Relaxed structures: amorphous Fe48P21Co17B14

A learned potential made each cell by melting and quenching, and DFT then relaxed it at 0 K.

A cell of the glass, with its volume free (14 B, 17 Co, 48 Fe and 21 P atoms), relaxed in r2SCAN:
100
Lattice="10.2525 0 0 0 10.2525 0 0 0 10.2525" pbc="T T T"
P 6.205 0.515 0.111
Fe 0.396 10.09 0.155
Fe 4.312 2.309 0.432
Fe 10.139 4.963 0.46
Co 0.331 2.37 0.668
Fe 4.424 5.3 0.931
P 8.584 9.317 0.858
Fe 8.5 7.074 0.993
Fe 6.772 2.347 1.246
P 1.267 8.187 1.239
P 4.289 8.784 1.171
Co 7.083 4.959 1.393
P 8.763 3.379 1.64
Fe 2.439 10.089 1.643
B 5.45 3.771 1.758
Fe 2.048 4.617 1.771
Co 3.074 7.16 1.875
Co 5.06 0.358 1.957
Fe 8.874 1.066 1.973
Fe 5.804 7.359 1.973
Fe 2.502 2.237 2.078
B 0.694 0.97 2.216
B 3.863 4.081 2.617
Co 0.033 9.34 2.612
Fe 9.238 5.323 2.688
B 7.567 6.614 2.797
Fe 7.626 8.951 2.81
Fe 0.761 6.885 2.934
P 6.854 0.954 3.024
Co 5.013 2.55 3.35
Fe 0.073 2.725 3.253
Fe 5.585 5.243 3.431
P 3.647 0.772 3.619
Fe 7.465 3.526 3.619
P 0.978 4.756 3.775
P 4.384 7.358 3.939
Fe 2.325 8.618 3.853
Co 2.993 5.593 3.98
Co 1.505 0.731 4.084
B 7.793 5.597 4.181
Fe 5.433 9.58 4.249
Fe 9.021 7.478 4.255
Fe 2.723 3.132 4.418
Co 9.291 0.338 4.475
Fe 6.57 7.331 4.467
B 0.431 8.99 4.579
P 8.808 2.516 5.102
P 5.746 3.635 5.089
Fe 9.466 4.756 5.078
Fe 6.985 1.283 5.179
P 7.582 9.288 5.243
Fe 0.911 6.654 5.326
Fe 3.486 10.02 5.649
Co 4.856 5.874 5.8
Co 0.548 2.481 5.867
Co 3.115 7.533 5.858
B 2.386 1.691 6.055
Fe 4.555 1.87 6.073
P 2.705 5.283 6.197
Fe 7.374 5.624 6.249
Fe 1.152 0.021 6.371
Fe 9.528 8.736 6.351
B 0.722 4.781 6.523
Fe 5.571 8.231 6.535
B 6.671 2.492 6.717
Co 2.233 3.439 7.191
Fe 5.543 4.003 7.155
Fe 9.63 6.515 7.205
P 1.3 8.014 7.161
Co 9.212 4.138 7.348
Fe 8.503 1.907 7.361
P 5.02 0 7.451
Fe 7.395 9.954 7.458
B 4.175 7.066 7.559
P 7.608 7.616 7.565
B 7.299 3.807 7.908
Fe 3.232 8.896 7.902
P 9.669 0.024 7.974
Fe 3.107 1.185 7.982
Fe 5.917 6.212 8.095
Co 3.608 5.264 8.291
P 4.092 3.149 8.467
Co 0.882 1.438 8.581
Fe 6.019 1.834 8.578
Fe 0.994 5.42 8.554
P 0.202 3.409 8.913
Fe 8.128 5.72 9.058
Fe 9.031 8.46 9.087
B 2.11 9.959 9.319
Co 1.355 7.854 9.38
B 9.935 6.727 9.572
Fe 4.239 7.417 9.634
Fe 8.245 0.751 9.652
Fe 8.303 3.26 9.661
Fe 5.953 4.159 9.65
Fe 2.288 3.424 9.836
Fe 4.146 10.204 9.756
P 2.496 5.996 10.108
B 2.265 1.263 10.235
P 6.303 6.493 10.242

A cell of the glass, with its volume free (14 B, 17 Co, 48 Fe and 21 P atoms), relaxed in r2SCAN:
100
Lattice="10.2736 0 0 0 10.2736 0 0 0 10.2736" pbc="T T T"
Fe 1.337 1.931 0.092
B 2.495 3.861 0.108
Fe 9.603 5.427 0.247
Co 1.994 5.821 0.244
P 8.219 8.198 0.214
Fe 4.721 9.673 0.194
Fe 7.278 3.339 0.355
B 0.834 4.019 0.632
P 8.847 1.548 0.829
Fe 2.711 8.197 0.781
B 0.864 9.955 0.769
Co 3.71 2.462 0.88
Fe 7.002 6.522 1.217
Fe 2.717 0.347 1.357
Fe 9.156 9.785 1.493
P 5.789 2.183 1.585
P 0.719 6.778 1.681
Co 9.664 3.267 1.761
P 4.184 5.492 1.845
P 8.243 4.877 2.001
Co 4.842 7.574 2.012
Fe 6.828 9.299 2.18
Fe 1.909 3.075 2.401
Fe 8.903 7.443 2.372
Fe 0.652 0.988 2.503
Fe 0.983 8.81 2.543
P 4.436 9.705 2.533
Co 2.547 6.623 2.738
Co 4.459 3.556 2.891
Fe 6.986 3.388 3.218
Fe 0.297 5.112 3.188
Co 5.848 0.986 3.409
Fe 8.538 1.442 3.401
P 6.44 7.107 3.445
Fe 3.263 1.208 3.526
B 0.152 2.782 3.518
P 2.835 4.738 3.735
P 9.429 9.463 3.686
Fe 8.241 5.792 4.078
B 1.518 1.882 4.267
P 2.159 8.063 4.306
Fe 5.291 8.729 4.409
B 3.494 9.669 4.396
Co 7.848 8.305 4.708
P 4.661 2.601 4.794
Fe 9.002 3.603 4.751
Fe 10.223 7.44 4.819
Fe 1.328 10.12 4.841
Fe 1.302 3.808 5.059
P 6.845 10.142 5.171
Fe 6.971 2.107 5.315
B 10.162 5.386 5.317
Fe 2.056 6.124 5.388
P 6.928 4.337 5.506
P 10.248 1.862 5.578
Fe 6.218 6.434 5.644
Fe 4.716 0.523 5.684
Fe 9.07 10.255 5.843
Fe 2.786 2.047 6.091
Fe 3.766 4.483 6.093
Co 3.166 8.712 6.142
P 4.171 6.822 6.408
Fe 8.45 5.653 6.571
P 8.944 7.943 6.586
Fe 10.086 3.83 6.894
Fe 5.756 8.641 6.854
P 2.122 0.122 7.047
Fe 5.245 2.686 7.042
B 1.936 3.755 7.051
Fe 0.525 6.283 7.292
Fe 6.69 0.797 7.356
B 7.083 6.981 7.5
Fe 7.685 3.411 7.656
Fe 0.405 8.9 7.708
P 8.826 1.326 7.846
Co 0.753 1.734 7.751
Fe 4.153 0.365 7.966
B 4.468 4.191 8.102
Fe 2.884 5.567 8.119
Co 5.357 5.957 8.059
Fe 8.141 9.397 8.218
B 9.332 5.043 8.435
Fe 3.096 2.783 8.577
Co 8.855 7.12 8.607
Co 4.028 8.117 8.589
B 5.908 9.74 8.697
B 5.998 3.85 8.847
Co 1.069 4.233 8.848
P 1.901 7.524 8.831
Fe 7.385 5.364 9.25
Co 6.512 7.896 9.193
Fe 2.068 9.916 9.272
Fe 9.38 3.053 9.404
Co 9.879 0.349 9.518
Fe 5.507 1.853 9.487
B 3.481 1.048 9.8
Co 4.378 4.69 10.064
Fe 7.193 0.216 10.192
P 4.932 6.848 10.204
Fe 0.241 8.151 10.245

A cell of the glass, with its volume free (14 B, 17 Co, 48 Fe and 21 P atoms), relaxed in r2SCAN:
100
Lattice="10.2243 0 0 0 10.2243 0 0 0 10.2243" pbc="T T T"
Fe 6.205 1.362 0.031
B 6.841 4.819 0.087
Fe 5.973 8.581 0.098
B 4.426 7.22 0.229
B 3.041 8.185 0.301
Fe 4.052 0.018 0.375
Fe 0.063 1.253 0.484
P 8.178 7.811 0.523
Fe 2.764 5.986 0.642
Fe 1.621 3.302 0.682
Fe 0.253 6.254 0.729
B 1.36 8.062 0.842
P 3.525 2.133 0.886
P 8.281 1.931 1.097
Fe 7.984 9.901 1.147
Co 5.453 5.827 1.207
Fe 9.517 3.85 1.315
Co 6.82 3.496 1.536
Co 8.007 5.865 1.516
B 2.535 9.272 1.485
B 0.769 9.65 1.463
P 5.746 10.009 1.802
Co 2.108 0.929 2.038
P 1.518 4.906 2.26
Fe 4.151 7.933 2.303
Fe 9.731 8.073 2.318
B 0.698 2.325 2.363
Fe 4.946 1.842 2.516
Fe 6.654 7.797 2.465
P 5.05 4.138 2.584
Co 9.828 0.434 2.799
Fe 7.335 1.321 2.993
Co 3.461 5.535 3.046
Co 2.58 3.081 3.052
Co 9.953 5.637 3.187
P 9.299 2.754 3.429
Fe 1.716 9.132 3.383
P 8.031 9.502 3.571
P 7.831 5.799 3.744
Co 5.565 6.006 3.922
Fe 5.664 9.744 3.949
Fe 6.949 3.396 4.112
Fe 3.379 0.898 4.232
P 0.763 7.264 4.223
B 3.676 9.045 4.165
B 4.975 7.866 4.425
Fe 0.921 1.479 4.466
Fe 4.52 3.582 4.658
Fe 1.753 4.884 4.707
P 5.686 1.521 4.8
Fe 7.177 7.727 4.842
Co 2.917 7.313 4.875
Fe 9.712 9.146 5.005
Fe 9.215 4.176 5.095
Fe 8.584 1.304 5.174
B 3.813 5.482 5.23
P 2.536 2.828 5.451
Fe 9.276 6.598 5.562
Co 2.013 9.651 5.652
Fe 6.735 5.156 5.785
B 0.184 0.536 6.227
Fe 4.453 9.191 6.17
Fe 6.902 9.642 6.259
Co 4.283 1.674 6.485
P 7.708 3.173 6.475
Fe 4.91 6.749 6.457
P 0.443 5.154 6.64
B 8.727 8.299 6.64
B 8.893 10.065 6.81
Fe 9.935 2.683 6.979
Fe 4.296 4.123 6.998
Co 2.53 5.705 6.99
P 2.538 7.879 7.01
Fe 1.806 1.422 7.053
Co 7.353 6.968 7.123
Fe 0.435 8.878 7.408
Co 8.703 4.854 7.522
Co 7.66 1.348 7.712
P 3.325 0.224 7.981
P 5.875 8.169 8.04
P 5.663 2.435 8.102
Fe 6.367 4.655 8.163
Fe 5.521 0.186 8.264
Fe 9.962 0.723 8.404
Fe 9.462 7.027 8.412
Fe 7.996 9.165 8.578
Fe 3.868 8.483 8.692
Fe 3.442 2.274 8.94
P 1.062 2.493 8.891
P 2.945 4.593 8.928
Fe 0.746 4.868 8.865
Co 4.506 6.045 8.865
Fe 1.649 7.3 9.02
Fe 7.789 3.083 9.376
Fe 7.037 6.583 9.402
B 8.347 0.812 9.619
P 8.842 5.112 9.697
Fe 1.814 9.902 9.685
Fe 4.984 3.763 10.021
Fe 9.94 8.898 10.017

A cell of the glass, with its volume free (14 B, 17 Co, 48 Fe and 21 P atoms), relaxed in r2SCAN:
100
Lattice="10.2638 0 0 0 10.2638 0 0 0 10.2638" pbc="T T T"
P 9.313 5.975 0.18
Fe 7.408 7.047 0.315
Co 0.764 7.394 0.257
Fe 4.105 1.802 0.394
Co 0.129 2.339 0.618
Fe 4.893 6.897 0.678
Fe 1.096 10.061 0.679
Fe 6.434 0.679 0.753
Fe 2.37 3.529 0.797
B 6.185 5.391 0.93
Fe 2.764 5.981 1.348
Fe 0.364 4.696 1.381
Co 6.181 3.246 1.543
P 7.468 9 1.515
P 3.232 10.102 1.511
Fe 9.168 0.54 1.614
P 8.606 3.075 1.564
Fe 5.174 9.1 1.905
Fe 2.048 1.556 2.037
P 0.056 8.514 1.971
Co 7.836 5.071 2.068
P 4.071 3.206 2.183
Fe 2.275 8.116 2.396
Fe 6.678 7.11 2.649
Co 4.966 1.302 2.729
Fe 4.984 5.223 2.673
P 4.349 7.337 2.965
Co 7.102 0.27 3.138
P 1.096 5.894 3.147
Fe 10.259 2.572 3.32
Co 8.658 8.537 3.323
Fe 2.338 3.962 3.363
Fe 7.595 2.719 3.545
Fe 0.769 10.005 3.617
Co 3.289 10.133 3.738
Fe 9.134 6.025 3.892
P 9.058 0.66 3.975
P 6.804 5.072 4.076
P 1.995 1.666 4.217
Fe 5.034 3.36 4.301
B 6.006 1.493 4.416
Fe 2.938 6.445 4.363
Fe 0.541 7.674 4.5
B 4.222 1.3 4.73
P 6.856 9.181 4.773
B 3.438 4.622 5.032
Fe 7.305 7.041 5.128
Fe 4.899 8.158 5.133
P 2.487 8.653 5.093
P 9.4 3.431 5.261
Fe 1.198 4.738 5.275
Co 7.585 0.885 5.529
Co 5.107 5.711 5.569
Fe 9.176 9.094 5.632
Fe 0.081 1.345 5.773
Fe 3.034 2.768 5.764
Co 7.116 3.666 5.793
B 9.158 7.046 5.789
B 3.449 7.086 6.186
Co 5.364 1.772 6.288
Fe 9.294 5.21 6.54
Fe 3.826 10.123 6.472
P 4.797 3.864 6.726
Fe 1.04 9.479 6.696
B 6.179 7.09 6.775
P 2.023 1.313 7.044
Fe 3.071 5.292 7.103
B 7.845 6.632 7.142
Fe 6.131 9.435 7.05
Co 8.827 2.644 7.335
Co 0.957 3.319 7.3
P 7.109 1.291 7.562
P 0.839 5.614 7.584
Fe 9.843 7.618 7.672
Fe 4.51 7.529 7.778
Fe 8.855 10.154 7.778
P 7.775 4.71 7.922
Fe 2.141 7.4 8.118
Fe 6.233 3.225 8.18
P 7.676 8.155 8.417
Fe 3.253 2.798 8.51
B 4.388 9.417 8.468
Fe 0.325 1.285 8.718
Fe 2.671 0.197 8.835
Fe 5.296 0.98 8.778
Fe 5.976 5.964 8.828
P 0.815 9.057 8.984
Co 9.802 4.288 9.073
B 3.673 6.28 9.324
B 1.23 3.224 9.373
Co 1.944 5.181 9.419
Co 5.909 8.723 9.621
Fe 8.162 1.866 9.655
B 5.968 2.583 9.984
Fe 8.947 9.231 10.017
B 1.956 1.704 10.135
Fe 7.525 4.289 10.057
Fe 4.546 4.427 10.075
Fe 3.161 8.331 10.1
B 4.466 10.031 10.201
